Relaxed surfaces of MgMnNiF6 (P42nm)

Miller indices refer to the conventional cell with roughly a = 4.7 Å, c = 9.4 Å. A slab's termination, or an adsorbate's site, needn't be the most stable one. Unless it was free, the lattice is the bulk crystal's, which may come from another functional.

A (110) slab (48 F, 8 Mg, 8 Mn and 8 Ni atoms), relaxed in r2SCAN+U:
72
Lattice="6.6904 0 0 0 9.4195 0 0 0 27.0704" pbc="T T F"
F 0 1.485 7.168
F 0 4.81 7.158
F 0 7.847 7.236
Mn 0 3.144 8.29
Mg 0 9.415 8.35
F 2.063 0.077 8.428
F 4.627 0.077 8.428
F 2.082 6.19 8.423
F 4.608 6.19 8.423
Ni 0 6.29 8.397
F 2.134 3.157 8.484
F 4.556 3.157 8.484
Ni 3.345 1.587 8.647
Mn 3.345 7.849 8.573
Mg 3.345 4.703 8.702
F 0 7.885 9.725
F 0 1.483 9.793
F 0 4.774 9.811
F 3.345 1.502 10.598
F 3.345 4.761 10.61
F 3.345 7.857 10.635
F 1.368 0.06 11.841
F 5.322 0.06 11.841
Ni 0 1.556 11.773
F 1.262 3.148 11.848
F 5.428 3.148 11.848
Mg 0 4.711 11.769
F 1.344 6.204 11.848
F 5.346 6.204 11.848
Mn 0 7.854 11.788
Ni 3.345 6.281 11.937
Mg 3.345 9.413 11.925
Mn 3.345 3.132 12.005
F 3.345 7.865 13.169
F 3.345 1.465 13.271
F 3.345 4.79 13.296
F 0 1.465 13.799
F 0 4.79 13.775
F 0 7.865 13.901
Mn 0 3.132 15.065
Ni 0 6.281 15.133
Mg 0 9.413 15.145
F 1.977 0.06 15.23
F 4.714 0.06 15.23
F 2.083 3.148 15.222
F 4.607 3.148 15.222
F 2.001 6.204 15.222
F 4.69 6.204 15.222
Ni 3.345 1.556 15.298
Mg 3.345 4.711 15.301
Mn 3.345 7.854 15.283
F 0 7.857 16.435
F 0 1.502 16.472
F 0 4.761 16.46
F 3.345 1.483 17.277
F 3.345 4.774 17.26
F 3.345 7.885 17.345
Ni 0 1.587 18.423
Mg 0 4.703 18.369
Mn 0 7.849 18.498
F 1.282 0.077 18.642
F 5.409 0.077 18.642
F 1.211 3.157 18.587
F 5.48 3.157 18.587
F 1.263 6.19 18.647
F 5.427 6.19 18.647
Ni 3.345 6.29 18.674
Mg 3.345 9.415 18.721
Mn 3.345 3.144 18.78
F 3.345 7.847 19.835
F 3.345 1.485 19.902
F 3.345 4.81 19.913

A (100) slab (36 F, 6 Mg, 6 Mn and 6 Ni atoms), relaxed in r2SCAN+U:
54
Lattice="4.7308 0 0 0 9.4195 0 0 0 28.0667" pbc="T T F"
F 4.085 1.47 7.091
F 4.014 4.816 7.123
F 3.928 7.847 7.24
Mn 4.672 3.142 8.033
Ni 4.674 6.309 8.147
Mg 4.612 9.399 8.149
F 1.006 1.482 8.989
F 1.021 4.773 8.984
F 0.938 7.889 8.971
F 3.313 0.066 9.582
F 3.27 3.145 9.592
F 3.32 6.205 9.592
Ni 2.332 1.573 10.478
Mg 2.342 4.702 10.46
Mn 2.321 7.848 10.516
F 1.427 3.158 11.337
F 1.346 0.077 11.431
F 1.358 6.181 11.402
F 3.728 1.494 11.928
F 3.714 4.769 11.907
F 3.799 7.862 11.983
Mn 4.699 3.141 12.842
Ni 4.697 6.268 12.849
Mg 4.697 0.006 12.857
F 0.875 7.859 13.719
F 0.927 1.494 13.785
F 0.941 4.771 13.793
F 3.306 0.062 14.274
F 3.241 3.149 14.348
F 3.292 6.204 14.282
Ni 2.332 1.558 15.218
Mg 2.331 4.716 15.21
Mn 2.334 7.851 15.224
F 1.434 3.153 16.084
F 1.362 6.205 16.139
F 1.349 0.059 16.16
F 3.711 4.787 16.637
F 3.723 1.472 16.665
F 3.792 7.868 16.731
Mn 4.687 3.138 17.551
Ni 4.698 6.283 17.588
Mg 4.708 9.412 17.606
F 0.955 1.495 18.475
F 0.948 4.776 18.485
F 0.905 7.855 18.475
F 3.387 0.063 19.082
F 3.304 3.179 19.096
F 3.371 6.192 19.078
Ni 2.31 1.599 19.919
Mg 2.247 4.689 19.917
Mn 2.307 7.852 20.033
F 1.563 3.137 20.826
F 1.651 0.106 20.945
F 1.72 6.179 20.976

A (210) slab (60 F, 10 Mg, 10 Mn and 10 Ni atoms), relaxed in r2SCAN+U with the first 36 atoms held:
90
Lattice="9.4195 0 0 0 10.5784 0 0 0 25.5576" pbc="T T F"
F 0.067 6.117 11.192
F 6.196 6.136 11.198
F 3.156 6.216 11.225
F 1.487 0.423 11.41
F 4.777 0.429 11.391
F 7.866 0.396 11.49
Ni 1.564 7.405 11.621
Mg 4.713 7.405 11.621
Mn 7.852 7.405 11.621
F 1.487 3.808 11.833
F 7.866 3.835 11.752
F 4.777 3.802 11.851
F 3.156 8.594 12.018
F 6.196 8.674 12.044
F 0.067 8.693 12.051
Mg 0.003 0 12.679
Mn 3.142 0 12.679
Ni 6.274 0 12.679
F 0.067 1.886 13.308
F 6.196 1.904 13.314
F 3.156 1.984 13.341
F 1.487 6.77 13.525
F 4.777 6.776 13.507
F 7.866 6.743 13.606
Ni 1.564 3.174 13.737
Mg 4.713 3.174 13.737
Mn 7.852 3.174 13.737
F 1.487 10.155 13.948
F 7.866 10.182 13.868
F 4.777 10.149 13.967
F 3.156 4.363 14.133
F 6.196 4.443 14.16
F 0.067 4.461 14.166
Mg 0.003 6.347 14.795
Mn 3.142 6.347 14.795
Ni 6.274 6.347 14.795
F 1.477 8.485 7.249
F 4.815 8.514 7.244
F 7.846 8.667 7.293
Mn 3.143 8.384 8.353
Mg 9.401 8.577 8.412
Ni 6.309 8.521 8.452
F 0.068 10.501 8.905
F 6.195 10.49 8.913
F 3.15 10.465 8.966
F 1.495 4.613 9.324
F 4.785 4.629 9.313
F 7.85 4.553 9.364
Ni 1.595 1.035 9.558
Mg 4.69 1.014 9.582
Mn 7.844 1.125 9.562
F 1.473 8.087 9.726
F 4.78 8.091 9.743
F 7.889 8.212 9.695
F 3.155 2.196 9.793
F 0.097 2.296 9.829
F 6.166 2.278 9.77
Mg -0.001 4.274 10.482
Mn 3.14 4.276 10.465
Ni 6.279 4.254 10.505
F 0.064 8.259 15.51
F 3.161 8.333 15.507
F 6.201 8.267 15.539
F 1.489 2.497 15.617
F 4.772 2.484 15.598
F 7.889 2.432 15.671
Ni 1.586 9.54 15.809
Mg 4.705 9.566 15.791
Mn 7.855 9.578 15.86
F 1.489 5.987 16.041
F 7.857 6.013 16.006
F 4.782 5.996 16.061
F 3.147 0.038 16.324
F 0.092 0.106 16.371
F 6.195 0.078 16.381
Mg -0.001 2.116 17.021
Ni 6.289 2.114 16.969
Mn 3.147 2.094 17.063
F 0.067 4.041 17.573
F 3.172 4.133 17.581
F 6.193 4.051 17.555
Ni 1.596 5.344 17.919
Mg 4.694 5.376 17.905
Mn 7.847 5.34 18.018
F 1.492 1.696 18.125
F 4.806 1.682 18.134
F 7.848 1.702 18.057
F 3.143 6.425 18.411
F 6.186 6.322 18.626
F 0.092 6.377 18.557

A (103) slab (48 F, 8 Mg, 8 Mn and 8 Ni atoms), relaxed in r2SCAN+U with the first 36 atoms held:
72
Lattice="4.7308 0 0 0 17.0339 0 0 0 23.8557" pbc="T T F"
F 0.946 5.243 9.776
F 1.479 8.186 9.826
F 1.419 13.76 9.776
F 0.886 16.703 9.826
F 1.406 2.476 9.909
F 0.96 10.992 9.909
Mg 0 1.269 10.633
Ni 2.365 4.103 10.626
Mn 0 6.946 10.632
Mg 2.365 9.786 10.633
Ni 0 12.62 10.626
Mn 2.365 15.463 10.632
F 3.785 2.878 11.346
F 3.312 11.395 11.346
F 3.325 0.133 11.464
F 3.252 5.722 11.462
F 3.771 8.65 11.464
F 3.845 14.239 11.462
F 0.946 1.301 12.392
F 1.479 4.245 12.442
F 1.419 9.818 12.392
F 0.886 12.762 12.442
F 0.96 7.051 12.525
F 1.406 15.568 12.525
Ni 2.365 0.162 13.242
Mn 0 3.005 13.248
Mg 2.365 5.844 13.249
Ni 0 8.679 13.242
Mn 2.365 11.522 13.248
Mg 0 14.361 13.249
F 3.312 7.453 13.962
F 3.785 15.97 13.962
F 3.252 1.78 14.078
F 3.771 4.709 14.08
F 3.845 10.297 14.078
F 3.325 13.226 14.08
F 1.34 0.708 7.217
F 0.864 3.652 7.236
F 1.025 9.225 7.217
F 1.501 12.169 7.236
F 1.373 6.454 7.307
F 0.992 14.971 7.307
Mn 2.226 2.34 7.982
Mg 0.105 5.193 8.042
Ni 2.276 7.997 8.031
Mn 0.14 10.857 7.982
Mg 2.261 13.71 8.042
Ni 0.09 16.514 8.031
F 3.771 6.804 8.684
F 3.325 15.321 8.684
F 3.809 1.131 8.789
F 3.303 4.063 8.78
F 3.287 9.648 8.789
F 3.794 12.58 8.78
F 1.434 0.314 15.1
F 1.433 5.89 15.073
F 0.931 8.83 15.1
F 0.932 14.407 15.073
F 0.956 3.088 15.205
F 1.41 11.605 15.205
Mg 2.483 1.955 15.84
Ni 4.66 4.739 15.841
Mg 4.613 10.472 15.84
Ni 2.436 13.256 15.841
Mn 2.507 7.609 15.892
Mn 4.589 16.126 15.892
F 3.345 3.5 16.563
F 3.861 6.292 16.636
F 3.752 12.017 16.563
F 3.235 14.808 16.636
F 3.666 0.699 16.67
F 3.429 9.216 16.67
